Relaxed structures: Pm-3m ScF3(110) on Pm-3m SrTiO3(110)

1 cell of ScF3(110) on 1 of SrTiO3(110), with [001] along [001]; the film is strained by −3.2% and −3.2% in the plane and +2.9% along its normal. The learned potential PET-MAD placed the film on the substrate, for up to three pairs of terminations. DFT then relaxed up to 6 Å on each side of the interface, with the rest of the substrate held and the rest of the film rigid, and the same atoms of each slab alone.

The interface (21 F, 21 O, 7 Sc, 7 Sr and 7 Ti atoms), relaxed in r2SCAN+rVV10:
63
Lattice="3.902 0 0 0 5.5182 0 0 0 53.76" pbc="T T F"
O 1.954 4.438 7.157
O 0.002 2.602 8.062
Sr 0.001 0.075 8.239
Ti 1.952 3.034 8.185
O 1.952 1.203 9.475
O 1.95 3.964 9.736
Ti 1.953 0.065 10.963
Sr 0.001 2.793 11.009
O 0 5.502 10.97
O 1.951 1.38 12.355
O 1.951 4.139 12.355
Sr 0 0 13.735
O 0 2.759 13.735
Ti 1.951 2.759 13.735
O 1.951 1.38 15.114
O 1.951 4.139 15.114
O 0 0 16.494
Ti 1.951 0 16.494
Sr 0 2.759 16.494
O 1.951 1.38 17.874
O 1.951 4.139 17.874
Sr 0 0 19.253
O 0 2.759 19.253
Ti 1.951 2.759 19.253
O 1.953 4.135 20.608
O 1.952 1.377 20.655
Ti 1.946 0.025 22.006
Sr 3.893 2.77 22.008
O 0.003 5.484 22.008
O 1.957 4.026 23.321
O 1.96 1.25 23.453
Sr 3.886 0.047 24.735
O 0.019 2.683 24.691
Ti 1.892 2.856 24.761
O 1.96 4.221 26.008
F 1.966 1.333 26.173
F 0.008 0.097 27.468
Sc 1.958 5.314 27.641
F 1.956 3.901 29.041
F 1.957 1.133 29.192
Sc 1.956 2.568 30.57
F 0.005 2.658 30.555
F 1.955 1.198 32.032
F 1.955 3.957 32.032
F 0.004 5.337 33.499
Sc 1.955 5.337 33.499
F 1.955 1.198 34.967
F 1.955 3.957 34.967
F 0.004 2.578 36.434
Sc 1.955 2.578 36.434
F 1.955 1.198 37.901
F 1.955 3.957 37.901
F 0.004 5.337 39.368
Sc 1.955 5.337 39.368
F 1.955 1.198 40.836
F 1.955 3.957 40.836
F 0.006 2.523 42.301
Sc 1.957 2.588 42.297
F 1.955 1.113 43.709
F 1.959 3.879 43.804
Sc 1.963 5.4 45.23
F 0.013 4.92 45.459
F 1.96 1.098 46.61

The strained slab of Pm-3m ScF3(110) alone (21 F and 7 Sc atoms), relaxed in r2SCAN+rVV10:
28
Lattice="3.902 0 0 0 5.5182 0 0 0 33.6" pbc="T T F"
F 1.954 1.15 6.692
F 0.003 4.914 7.779
Sc 1.954 5.386 8.005
F 1.954 3.858 9.413
F 1.954 1.077 9.552
F 0.003 2.529 10.93
Sc 1.954 2.579 10.932
F 1.953 1.193 12.395
F 1.953 3.952 12.395
F 0.002 5.332 13.862
Sc 1.953 5.332 13.862
F 1.953 1.193 15.33
F 1.953 3.952 15.33
F 0.002 2.572 16.797
Sc 1.953 2.572 16.797
F 1.953 1.193 18.264
F 1.953 3.952 18.264
F 0.002 5.332 19.731
Sc 1.953 5.332 19.731
F 1.953 1.193 21.199
F 1.953 3.952 21.199
F 0.004 2.518 22.664
Sc 1.955 2.583 22.66
F 1.953 1.107 24.073
F 1.957 3.874 24.167
Sc 1.961 5.395 25.593
F 0.01 4.915 25.822
F 1.958 1.093 26.973
